Relaxed structures from a DFT study of these cases:
- the reaction Co* + Cl* + C2H6(g) → Co(C2H5)* + HCl(g) at a top Co atom (originally bonded to 5 Cl) on CoCl2(10-14)
- the reaction Co(C2H5)* + Cl* → Co vacancy + CoCl(C2H5)(g) at a top Co atom (originally bonded to 5 Cl) on CoCl2(10-14)
- the reaction Co* + 2 Cl* → Co vacancy + CoCl2(g) at a top Co atom (originally bonded to 5 Cl) on CoCl2(10-14)
- the reaction Co* + 2 Cl* + C2H6(g) → Co vacancy + CoCl(C2H5)(g) + HCl(g) at a top Co atom (originally bonded to 5 Cl) on CoCl2(10-14)
- the etch reaction CoCl2(s) + C2H6(g) → CoCl(C2H5)(g) + HCl(g) of bulk CoCl2 (R-3m)
- a top Co atom (originally bonded to 5 Cl) carrying 1 C2H5 (the surface has 1 Cl fewer) on CoCl2(10-14)

They can include metastable forms and reference structures, such as a clean host or a free molecule. Learned potentials proposed many of the starting structures, and made any amorphous part.

A molecule (2 C, 1 Cl, 1 Co and 5 H atoms, net moment 3 μB), relaxed in r2SCAN+rVV10:
9
pbc="F F F"
Co 0.35 1.686 0.695
Cl 1.377 2.019 2.495
C -0.333 0.395 -0.557
C -0.08 -1.058 -0.192
H 0.133 0.665 -1.515
H -1.406 0.619 -0.63
H 0.987 -1.27 -0.112
H -0.489 -1.739 -0.946
H -0.54 -1.318 0.762

A molecule (2 C, 1 Cl, 1 Co and 5 H atoms, net moment 1 μB), relaxed in r2SCAN+rVV10:
9
pbc="F F F"
Co 0.338 0.432 1.178
Cl -0.062 1.742 2.73
C -0.667 0.318 -0.422
C 0.391 -0.698 -0.581
H -0.61 1.214 -1.034
H -1.687 -0.027 -0.269
H 1.125 -0.743 0.376
H 1.118 -0.504 -1.368
H 0.053 -1.732 -0.61
